Relaxed structures: P42/mnm MgF2(110) on P-3m1 HfSe2(0001)

5 cells of MgF2(110) on 8 of HfSe2(0001), with [1-10] along [1-100]; the film is strained by +0.3% and −0.8% in the plane and +0.4% along its normal. The learned potential PET-MAD placed the film on the substrate, for up to three pairs of terminations. DFT then relaxed up to 6 Å on each side of the interface, with the rest of the substrate held and the rest of the film rigid, and the same atoms of each slab alone.

The interface (120 F, 32 Hf, 60 Mg and 64 Se atoms), relaxed in r2SCAN+rVV10:
276
Lattice="0 6.5034 0 -15.0191 0 0 0 0 57.6" pbc="T T F"
Se -13.144 1.083 7.268
Se -9.389 1.083 7.268
Se -5.635 1.083 7.268
Se -1.88 1.083 7.268
Se -11.267 4.334 7.268
Se -7.512 4.334 7.268
Se -3.757 4.334 7.268
Se -0.003 4.334 7.268
Hf -13.146 3.245 8.822
Hf -9.391 3.245 8.822
Hf -5.636 3.245 8.822
Hf -1.881 3.245 8.822
Hf -11.268 6.497 8.822
Hf -7.514 6.497 8.822
Hf -3.759 6.497 8.822
Hf -0.004 6.497 8.822
Se -11.266 2.17 10.373
Se -7.511 2.17 10.373
Se -3.756 2.17 10.373
Se -0.002 2.17 10.373
Se -13.143 5.422 10.373
Se -9.389 5.422 10.373
Se -5.634 5.422 10.373
Se -1.879 5.422 10.373
Se -13.142 1.084 13.479
Se -9.387 1.084 13.479
Se -5.632 1.084 13.479
Se -1.877 1.084 13.479
Se -11.264 4.336 13.479
Se -7.51 4.336 13.479
Se -3.755 4.336 13.479
Se 0 4.336 13.479
Hf -11.264 0 15.035
Hf -7.51 0 15.035
Hf -3.755 0 15.035
Hf 0 0 15.035
Hf -13.142 3.252 15.035
Hf -9.387 3.252 15.035
Hf -5.632 3.252 15.035
Hf -1.877 3.252 15.035
Se -11.264 2.168 16.59
Se -7.51 2.168 16.59
Se -3.755 2.168 16.59
Se 0 2.168 16.59
Se -13.142 5.419 16.59
Se -9.387 5.419 16.59
Se -5.632 5.419 16.59
Se -1.877 5.419 16.59
Se -13.142 1.084 19.67
Se -9.387 1.084 19.67
Se -5.632 1.084 19.67
Se -1.877 1.084 19.67
Se -11.264 4.336 19.67
Se -7.51 4.336 19.67
Se -3.755 4.336 19.67
Se 0 4.336 19.67
Hf -11.264 0 21.225
Hf -7.51 0 21.225
Hf -3.755 0 21.225
Hf 0 0 21.225
Hf -13.142 3.252 21.225
Hf -9.387 3.252 21.225
Hf -5.632 3.252 21.225
Hf -1.877 3.252 21.225
Se -11.264 2.168 22.78
Se -7.51 2.168 22.78
Se -3.755 2.168 22.78
Se 0 2.168 22.78
Se -13.142 5.419 22.78
Se -9.387 5.419 22.78
Se -5.632 5.419 22.78
Se -1.877 5.419 22.78
Se -13.147 1.093 25.851
Se -9.391 1.097 25.856
Se -5.638 1.099 25.858
Se -1.884 1.095 25.853
Se -11.269 4.313 25.876
Se -7.515 4.32 25.884
Se -3.761 4.319 25.882
Se -0.005 4.312 25.874
Hf -7.516 0 27.404
Hf -13.147 3.242 27.444
Hf -9.393 3.245 27.449
Hf -1.882 3.244 27.445
Hf -11.272 6.495 27.396
Hf -3.758 6.502 27.402
Hf -0.004 6.494 27.394
Hf -5.638 3.248 27.452
Se -11.27 2.142 28.987
Se -0.006 2.14 28.986
Se -7.515 2.152 28.994
Se -3.759 2.151 28.99
Se -13.149 5.426 28.968
Se -9.4 5.436 28.969
Se -5.636 5.444 28.97
Se -1.875 5.432 28.967
F -5.723 3.741 31.44
F -8.723 3.795 31.438
F -2.722 3.823 31.436
F -14.736 3.921 31.428
F -11.726 3.906 31.43
F -13.232 1.832 32.555
F -10.23 1.825 32.601
F -4.219 1.817 32.648
F -1.215 1.827 32.585
Mg -10.228 3.843 32.584
Mg -7.223 3.828 32.589
Mg -4.221 3.831 32.588
Mg -1.217 3.847 32.581
Mg -13.232 3.855 32.575
F -13.232 5.868 32.645
F -10.225 5.86 32.611
F -7.223 5.851 32.562
F -4.223 5.853 32.57
F -1.22 5.863 32.623
F -7.226 1.815 32.656
Mg -14.734 0.596 32.779
Mg -11.73 0.594 32.779
Mg -8.726 0.586 32.783
Mg -5.723 0.582 32.785
Mg -2.719 0.588 32.782
F -14.732 3.821 33.978
F -11.732 3.826 33.979
F -2.717 3.85 33.984
F -8.727 3.857 33.984
F -5.722 3.872 33.985
F -14.733 0.605 34.703
F -11.73 0.601 34.703
F -8.726 0.579 34.706
F -5.722 0.568 34.707
F -2.718 0.584 34.705
Mg -14.733 3.838 35.948
Mg -11.73 3.839 35.948
Mg -13.232 0.59 36.008
Mg -10.228 0.59 36.009
Mg -7.224 0.59 36.01
Mg -4.22 0.59 36.01
Mg -1.216 0.59 36.009
F -13.231 2.55 35.984
F -10.225 2.55 35.978
F -7.222 2.55 35.972
F -4.223 2.55 35.973
F -1.219 2.55 35.98
Mg -8.726 3.844 35.951
Mg -5.722 3.846 35.952
Mg -2.718 3.842 35.95
F -13.232 5.133 35.969
F -10.232 5.133 35.976
F -7.226 5.133 35.985
F -4.217 5.133 35.984
F -1.212 5.133 35.973
F -14.733 0.59 37.274
F -11.729 0.59 37.274
F -8.726 0.59 37.274
F -5.722 0.59 37.274
F -2.718 0.59 37.274
F -14.733 3.842 37.954
F -11.729 3.842 37.954
F -8.726 3.842 37.954
F -5.722 3.842 37.954
F -2.718 3.842 37.954
Mg -14.733 0.59 39.242
Mg -11.729 0.59 39.242
Mg -8.726 0.59 39.242
Mg -5.722 0.59 39.242
Mg -2.718 0.59 39.242
F -13.231 1.876 39.242
F -10.228 1.876 39.242
F -7.224 1.876 39.242
F -4.22 1.876 39.242
F -1.216 1.876 39.242
Mg -13.231 3.842 39.242
Mg -10.228 3.842 39.242
Mg -7.224 3.842 39.242
Mg -4.22 3.842 39.242
Mg -1.216 3.842 39.242
F -13.231 5.808 39.242
F -10.228 5.808 39.242
F -7.224 5.808 39.242
F -4.22 5.808 39.242
F -1.216 5.808 39.242
F -14.733 3.842 40.529
F -11.729 3.842 40.529
F -8.726 3.842 40.529
F -5.722 3.842 40.529
F -2.718 3.842 40.529
F -14.733 0.59 41.209
F -11.729 0.59 41.209
F -8.726 0.59 41.209
F -5.722 0.59 41.209
F -2.718 0.59 41.209
Mg -13.231 0.59 42.497
Mg -10.228 0.59 42.497
Mg -7.224 0.59 42.497
Mg -4.22 0.59 42.497
Mg -1.216 0.59 42.497
F -13.231 2.556 42.497
F -10.228 2.556 42.497
F -7.224 2.556 42.497
F -4.22 2.556 42.497
F -1.216 2.556 42.497
Mg -14.733 3.842 42.497
Mg -11.729 3.842 42.497
Mg -8.726 3.842 42.497
Mg -5.722 3.842 42.497
Mg -2.718 3.842 42.497
F -13.231 5.128 42.497
F -10.228 5.128 42.497
F -7.224 5.128 42.497
F -4.22 5.128 42.497
F -1.216 5.128 42.497
F -14.733 0.59 43.784
F -11.729 0.59 43.784
F -8.726 0.59 43.784
F -5.722 0.59 43.784
F -2.718 0.59 43.784
F -14.733 3.842 44.464
F -11.729 3.842 44.464
F -8.726 3.842 44.464
F -5.722 3.842 44.464
F -2.718 3.842 44.464
Mg -13.232 3.843 45.721
Mg -10.228 3.843 45.721
Mg -7.224 3.843 45.721
Mg -4.22 3.843 45.721
Mg -1.216 3.843 45.721
Mg -14.735 0.59 45.801
Mg -11.731 0.59 45.801
Mg -8.727 0.59 45.801
Mg -5.724 0.59 45.801
Mg -2.72 0.59 45.801
F -13.233 1.882 45.763
F -10.229 1.882 45.763
F -7.226 1.882 45.763
F -4.222 1.882 45.763
F -1.218 1.882 45.763
F -13.233 5.802 45.758
F -10.229 5.802 45.758
F -7.226 5.802 45.758
F -4.222 5.802 45.758
F -1.218 5.802 45.758
F -14.733 3.848 47.023
F -11.73 3.848 47.023
F -8.726 3.848 47.023
F -5.722 3.848 47.023
F -2.718 3.848 47.023
F -14.732 0.586 47.777
F -11.728 0.586 47.777
F -8.724 0.586 47.777
F -5.72 0.586 47.777
F -2.717 0.586 47.777
Mg -14.734 3.842 48.931
Mg -11.73 3.842 48.931
Mg -8.726 3.842 48.931
Mg -5.722 3.842 48.931
Mg -2.718 3.842 48.931
F -13.232 2.61 49.136
F -10.229 2.61 49.136
F -7.225 2.61 49.136
F -4.221 2.61 49.136
F -1.217 2.61 49.136
F -13.232 5.073 49.15
F -10.228 5.073 49.15
F -7.225 5.073 49.15
F -4.221 5.073 49.15
F -1.217 5.073 49.15
Mg -13.229 0.59 49.188
Mg -10.226 0.59 49.188
Mg -7.222 0.59 49.188
Mg -4.218 0.59 49.188
Mg -1.214 0.59 49.188
F -14.731 0.596 50.346
F -11.727 0.596 50.346
F -8.723 0.596 50.346
F -5.72 0.596 50.346
F -2.716 0.596 50.346

The strained slab of P42/mnm MgF2(110) alone (120 F and 60 Mg atoms), relaxed in r2SCAN+rVV10:
180
Lattice="0 6.5034 0 -15.0191 0 0 0 0 32" pbc="T T F"
F -14.734 3.844 6.525
F -11.73 3.844 6.525
F -8.726 3.844 6.525
F -5.723 3.844 6.525
F -2.719 3.844 6.525
F -13.232 1.819 7.728
F -10.228 1.819 7.728
F -7.224 1.819 7.728
F -4.22 1.819 7.728
F -1.217 1.819 7.728
Mg -13.232 3.84 7.667
Mg -10.228 3.84 7.667
Mg -7.224 3.84 7.667
Mg -4.221 3.841 7.667
Mg -1.217 3.841 7.667
F -13.232 5.861 7.736
F -10.228 5.861 7.737
F -7.224 5.861 7.737
F -4.221 5.861 7.736
F -1.217 5.861 7.736
Mg -14.734 0.589 7.931
Mg -11.73 0.589 7.931
Mg -8.726 0.589 7.931
Mg -5.722 0.589 7.931
Mg -2.719 0.589 7.931
F -14.734 3.837 9.091
F -11.73 3.837 9.091
F -8.726 3.836 9.091
F -5.723 3.838 9.091
F -2.719 3.837 9.091
F -14.734 0.592 9.845
F -11.73 0.592 9.845
F -8.726 0.592 9.845
F -5.722 0.591 9.845
F -2.718 0.591 9.845
Mg -13.232 0.589 11.145
Mg -10.228 0.589 11.145
Mg -7.224 0.589 11.145
Mg -4.22 0.589 11.145
Mg -1.216 0.589 11.145
F -13.232 2.549 11.107
F -10.228 2.549 11.107
F -7.224 2.549 11.107
F -4.22 2.549 11.107
F -1.216 2.549 11.107
Mg -14.733 3.841 11.064
Mg -11.73 3.84 11.064
Mg -8.726 3.84 11.064
Mg -5.722 3.84 11.064
Mg -2.718 3.841 11.064
F -13.232 5.133 11.104
F -10.228 5.133 11.104
F -7.224 5.133 11.103
F -4.22 5.133 11.104
F -1.216 5.133 11.104
F -14.733 0.589 12.404
F -11.73 0.589 12.404
F -8.726 0.589 12.404
F -5.722 0.589 12.404
F -2.718 0.589 12.404
F -14.733 3.841 13.084
F -11.73 3.841 13.084
F -8.726 3.841 13.084
F -5.722 3.841 13.084
F -2.718 3.841 13.084
Mg -14.733 0.589 14.371
Mg -11.73 0.589 14.371
Mg -8.726 0.589 14.371
Mg -5.722 0.589 14.371
Mg -2.718 0.589 14.371
F -13.232 1.875 14.371
F -10.228 1.875 14.371
F -7.224 1.875 14.371
F -4.22 1.875 14.371
F -1.216 1.875 14.371
Mg -13.232 3.841 14.371
Mg -10.228 3.841 14.371
Mg -7.224 3.841 14.371
Mg -4.22 3.841 14.371
Mg -1.216 3.841 14.371
F -13.232 5.806 14.371
F -10.228 5.806 14.371
F -7.224 5.806 14.371
F -4.22 5.806 14.371
F -1.216 5.806 14.371
F -14.733 3.84 15.659
F -11.73 3.84 15.659
F -8.726 3.84 15.659
F -5.722 3.84 15.659
F -2.718 3.84 15.659
F -14.733 0.589 16.339
F -11.73 0.589 16.339
F -8.726 0.589 16.339
F -5.722 0.589 16.339
F -2.718 0.589 16.339
Mg -13.232 0.589 17.626
Mg -10.228 0.589 17.626
Mg -7.224 0.589 17.626
Mg -4.22 0.589 17.626
Mg -1.216 0.589 17.626
F -13.232 2.554 17.627
F -10.228 2.554 17.627
F -7.224 2.554 17.627
F -4.22 2.554 17.627
F -1.216 2.554 17.627
Mg -14.733 3.841 17.626
Mg -11.73 3.841 17.626
Mg -8.726 3.841 17.626
Mg -5.722 3.841 17.626
Mg -2.718 3.841 17.626
F -13.232 5.126 17.626
F -10.228 5.126 17.626
F -7.224 5.126 17.626
F -4.22 5.126 17.626
F -1.216 5.126 17.626
F -14.733 0.589 18.914
F -11.73 0.589 18.914
F -8.726 0.589 18.914
F -5.722 0.589 18.914
F -2.718 0.589 18.914
F -14.733 3.841 19.594
F -11.73 3.841 19.594
F -8.726 3.841 19.594
F -5.722 3.841 19.594
F -2.718 3.841 19.594
Mg -14.735 0.588 20.931
Mg -11.731 0.588 20.931
Mg -8.728 0.588 20.931
Mg -5.724 0.588 20.931
Mg -2.72 0.588 20.931
F -13.233 1.881 20.893
F -10.23 1.881 20.893
F -7.226 1.881 20.893
F -4.222 1.881 20.893
F -1.218 1.881 20.893
Mg -13.232 3.841 20.851
Mg -10.228 3.841 20.851
Mg -7.224 3.841 20.851
Mg -4.22 3.841 20.851
Mg -1.217 3.841 20.851
F -13.233 5.8 20.888
F -10.229 5.8 20.888
F -7.226 5.8 20.888
F -4.222 5.8 20.888
F -1.218 5.8 20.888
F -14.733 3.847 22.152
F -11.73 3.847 22.152
F -8.726 3.847 22.152
F -5.722 3.847 22.152
F -2.718 3.847 22.152
F -14.732 0.584 22.907
F -11.728 0.584 22.907
F -8.724 0.584 22.907
F -5.721 0.584 22.907
F -2.717 0.584 22.907
Mg -14.734 3.841 24.06
Mg -11.73 3.841 24.06
Mg -8.726 3.841 24.06
Mg -5.722 3.841 24.06
Mg -2.719 3.841 24.06
Mg -13.23 0.588 24.318
Mg -10.226 0.588 24.318
Mg -7.222 0.588 24.318
Mg -4.218 0.588 24.318
Mg -1.214 0.588 24.318
F -13.232 2.608 24.266
F -10.229 2.608 24.266
F -7.225 2.608 24.266
F -4.221 2.608 24.266
F -1.217 2.608 24.266
F -13.232 5.072 24.279
F -10.229 5.072 24.279
F -7.225 5.072 24.279
F -4.221 5.072 24.279
F -1.217 5.072 24.279
F -14.731 0.594 25.476
F -11.727 0.594 25.476
F -8.724 0.594 25.476
F -5.72 0.594 25.476
F -2.716 0.594 25.476
